Relaxed crystal structures

Li8As2Se (Immm), relaxed in r2SCAN+rVV10:
{"group": "Immm", "cell": {"a": 4.306, "b": 6.002, "c": 13.018}, "sites": [["Li", "4g", 0, 0.278, 0], ["Li", "4i", 0, 0, 0.1864], ["Li", "8l", 0, 0.2355, 0.3463], ["As", "4j", 0.5, 0, 0.3239], ["Se", "2b", 0, 0.5, 0.5]]}

Li8As2Se (R-3m), relaxed in r2SCAN+rVV10:
{"group": "R-3m", "cell": {"a": 4.307, "c": 33.747}, "sites": [["Se", "3a", 0, 0, 0], ["As", "6c", 0, 0, 0.2248], ["Li", "6c", 0, 0, 0.4429], ["Li", "6c", 0, 0, 0.0734], ["Li", "6c", 0, 0, 0.1477], ["Li", "6c", 0, 0, 0.3058]]}
